Relaxed surfaces of Cu3Sn (Cmcm)

Miller indices refer to the conventional cell with roughly a = 5.5 Å, b = 47.8 Å, c = 4.3 Å. A slab's termination, or an adsorbate's site, needn't be the most stable one. Unless it was free, the lattice is the bulk crystal's, which may come from another functional.

A (010) slab with H added as an adsorbate (Cu60HSn20), relaxed in RPBE with the first 40 atoms held:
81
Lattice="4.3808 5.6018 0 -4.3808 5.6018 0 0 0 37.3917" pbc="T T F"
Sn -1.095 5.602 5.787
Sn 3.286 5.602 5.787
Cu -1.095 2.801 6.257
Cu -1.095 8.403 6.257
Cu 1.095 1.417 6.794
Cu 1.095 4.185 6.794
Cu 1.095 7.019 6.794
Cu 1.095 9.787 6.794
Cu -1.095 4.266 8.343
Cu 3.286 4.266 8.343
Cu -1.095 6.938 8.343
Cu 3.286 6.938 8.343
Cu -3.286 5.602 9.008
Cu 1.095 5.602 9.008
Sn 1.095 2.801 9.263
Sn 1.095 8.403 9.263
Sn -1.095 5.602 10.829
Sn 3.286 5.602 10.829
Cu -1.095 2.801 11.033
Cu -1.095 8.403 11.033
Cu 1.095 1.427 11.737
Cu 1.095 4.174 11.737
Cu 1.095 7.029 11.737
Cu 1.095 9.776 11.737
Cu -1.095 4.221 13.274
Cu 3.286 4.221 13.274
Cu -1.095 6.982 13.274
Cu 3.286 6.982 13.274
Cu -3.286 5.602 13.96
Cu 1.095 5.602 13.96
Sn 1.095 2.801 14.192
Sn 1.095 8.403 14.192
Sn -1.095 5.602 15.752
Sn 3.286 5.602 15.752
Cu -1.095 2.801 15.947
Cu -1.095 8.403 15.947
Cu 1.095 1.473 16.691
Cu 1.095 4.129 16.691
Cu 1.095 7.075 16.691
Cu 1.095 9.73 16.691
Cu -1.105 1.468 18.201
Cu -1.105 4.134 18.201
Cu -1.105 7.066 18.203
Cu -1.105 9.739 18.203
Cu 1.083 2.801 18.942
Cu 1.079 8.403 18.939
Sn -3.298 5.602 19.148
Sn 1.083 5.602 19.148
Sn -1.119 2.801 20.68
Sn -1.113 8.403 20.687
Cu -1.114 5.607 20.937
Cu 3.267 5.596 20.937
Cu 1.071 1.384 21.623
Cu 1.071 4.217 21.623
Cu 1.073 6.978 21.621
Cu 1.073 9.828 21.621
Cu -1.127 4.167 23.15
Cu 3.254 7.037 23.15
Cu 3.252 4.165 23.159
Cu -1.129 7.038 23.159
Cu 1.049 2.801 23.873
Cu 1.071 8.403 23.855
Sn -3.323 5.601 24.067
Sn 1.058 5.602 24.067
Sn -1.143 8.403 25.614
Sn -1.143 2.801 25.653
Cu -1.142 5.616 25.944
Cu 3.238 5.587 25.944
Cu 1.039 1.342 26.53
Cu 1.039 4.259 26.53
Cu 1.045 6.948 26.515
Cu 1.045 9.857 26.515
Cu -1.215 4.176 28.138
Cu 3.195 4.175 28.136
Cu -1.186 7.029 28.136
Cu 3.166 7.028 28.138
Cu 0.956 2.801 28.618
Cu 0.983 8.403 28.652
Sn -3.377 5.63 29.068
Sn 1.004 5.574 29.068
H -0.753 8.403 29.091

A (010) slab with H added as an adsorbate (Cu60HSn20), relaxed in RPBE with the first 40 atoms held:
81
Lattice="4.3808 5.6018 0 -4.3808 5.6018 0 0 0 37.3917" pbc="T T F"
Sn -1.095 5.602 5.787
Sn 3.286 5.602 5.787
Cu -1.095 2.801 6.257
Cu -1.095 8.403 6.257
Cu 1.095 1.417 6.794
Cu 1.095 4.185 6.794
Cu 1.095 7.019 6.794
Cu 1.095 9.787 6.794
Cu -1.095 4.266 8.343
Cu 3.286 4.266 8.343
Cu -1.095 6.938 8.343
Cu 3.286 6.938 8.343
Cu -3.286 5.602 9.008
Cu 1.095 5.602 9.008
Sn 1.095 2.801 9.263
Sn 1.095 8.403 9.263
Sn -1.095 5.602 10.829
Sn 3.286 5.602 10.829
Cu -1.095 2.801 11.033
Cu -1.095 8.403 11.033
Cu 1.095 1.427 11.737
Cu 1.095 4.174 11.737
Cu 1.095 7.029 11.737
Cu 1.095 9.776 11.737
Cu -1.095 4.221 13.274
Cu 3.286 4.221 13.274
Cu -1.095 6.982 13.274
Cu 3.286 6.982 13.274
Cu -3.286 5.602 13.96
Cu 1.095 5.602 13.96
Sn 1.095 2.801 14.192
Sn 1.095 8.403 14.192
Sn -1.095 5.602 15.752
Sn 3.286 5.602 15.752
Cu -1.095 2.801 15.947
Cu -1.095 8.403 15.947
Cu 1.095 1.473 16.691
Cu 1.095 4.129 16.691
Cu 1.095 7.075 16.691
Cu 1.095 9.73 16.691
Cu -1.095 1.463 18.195
Cu -1.095 4.127 18.202
Cu -1.095 7.062 18.197
Cu -1.095 9.731 18.205
Cu 1.098 2.793 18.939
Cu 1.093 8.395 18.939
Sn -3.286 5.593 19.145
Sn 1.095 5.593 19.145
Sn -1.095 2.776 20.676
Sn -1.095 8.377 20.685
Cu -1.095 5.58 20.934
Cu 3.286 5.57 20.934
Cu 1.095 4.194 21.614
Cu -3.286 6.956 21.619
Cu 1.096 6.956 21.619
Cu 1.096 9.795 21.614
Cu -1.095 1.405 23.142
Cu -1.095 4.137 23.145
Cu -1.095 7.007 23.155
Cu -1.095 9.735 23.156
Cu 1.087 2.769 23.86
Cu 1.104 8.371 23.86
Sn -3.286 5.569 24.058
Sn 1.096 5.569 24.058
Sn -1.095 2.761 25.639
Sn -1.095 8.363 25.612
Cu -1.095 5.569 25.919
Cu 3.286 5.554 25.921
Cu -3.281 4.215 26.514
Cu 1.091 4.215 26.514
Cu -3.291 6.906 26.518
Cu 1.1 6.906 26.518
Cu -1.095 1.401 28.13
Cu -1.095 4.116 28.127
Cu -1.095 6.943 28.106
Cu -1.095 9.785 28.108
Cu 1.139 2.76 28.631
Cu 1.052 8.361 28.631
H -1.095 8.364 29.047
Sn -3.284 5.56 29.058
Sn 1.094 5.56 29.058

A (010) slab with H added as an adsorbate (Cu60HSn20), relaxed in RPBE with the first 40 atoms held:
81
Lattice="4.3808 5.6018 0 -4.3808 5.6018 0 0 0 37.3917" pbc="T T F"
Sn -1.095 5.602 5.787
Sn 3.286 5.602 5.787
Cu -1.095 2.801 6.257
Cu -1.095 8.403 6.257
Cu 1.095 1.417 6.794
Cu 1.095 4.185 6.794
Cu 1.095 7.019 6.794
Cu 1.095 9.787 6.794
Cu -1.095 4.266 8.343
Cu 3.286 4.266 8.343
Cu -1.095 6.938 8.343
Cu 3.286 6.938 8.343
Cu -3.286 5.602 9.008
Cu 1.095 5.602 9.008
Sn 1.095 2.801 9.263
Sn 1.095 8.403 9.263
Sn -1.095 5.602 10.829
Sn 3.286 5.602 10.829
Cu -1.095 2.801 11.033
Cu -1.095 8.403 11.033
Cu 1.095 1.427 11.737
Cu 1.095 4.174 11.737
Cu 1.095 7.029 11.737
Cu 1.095 9.776 11.737
Cu -1.095 4.221 13.274
Cu 3.286 4.221 13.274
Cu -1.095 6.982 13.274
Cu 3.286 6.982 13.274
Cu -3.286 5.602 13.96
Cu 1.095 5.602 13.96
Sn 1.095 2.801 14.192
Sn 1.095 8.403 14.192
Sn -1.095 5.602 15.752
Sn 3.286 5.602 15.752
Cu -1.095 2.801 15.947
Cu -1.095 8.403 15.947
Cu 1.095 1.473 16.691
Cu 1.095 4.129 16.691
Cu 1.095 7.075 16.691
Cu 1.095 9.73 16.691
Cu -1.093 1.468 18.203
Cu -1.097 4.134 18.203
Cu -1.097 7.069 18.203
Cu -1.093 9.736 18.203
Cu 1.095 2.805 18.945
Cu 1.095 8.399 18.945
Sn -3.286 5.602 19.116
Sn 1.095 5.602 19.114
Sn -1.095 2.801 20.689
Sn -1.095 8.403 20.689
Cu -1.098 5.602 20.878
Cu 3.289 5.602 20.878
Cu -3.286 4.227 21.581
Cu 1.095 4.222 21.56
Cu -3.286 6.976 21.581
Cu 1.095 6.981 21.56
Cu -1.091 1.423 23.127
Cu -1.1 4.179 23.127
Cu -1.1 7.025 23.127
Cu -1.091 9.78 23.127
Cu 1.095 2.817 23.802
Cu 1.095 8.387 23.802
Sn -3.286 5.602 24.033
Sn 1.095 5.602 23.981
Sn -1.095 2.801 25.612
Sn -1.095 8.403 25.612
Cu -1.08 5.602 25.765
Cu 3.271 5.602 25.765
Cu -3.286 4.271 26.491
Cu 1.095 4.279 26.472
Cu -3.286 6.933 26.491
Cu 1.095 6.925 26.472
Cu -1.104 4.216 28.041
Cu 3.294 4.216 28.041
Cu -1.104 6.987 28.041
Cu 3.294 6.987 28.041
Cu 1.095 2.808 28.534
Cu 1.095 8.396 28.534
Sn 1.095 5.602 29.037
Sn -3.286 5.602 29.063
H -3.286 5.602 30.814
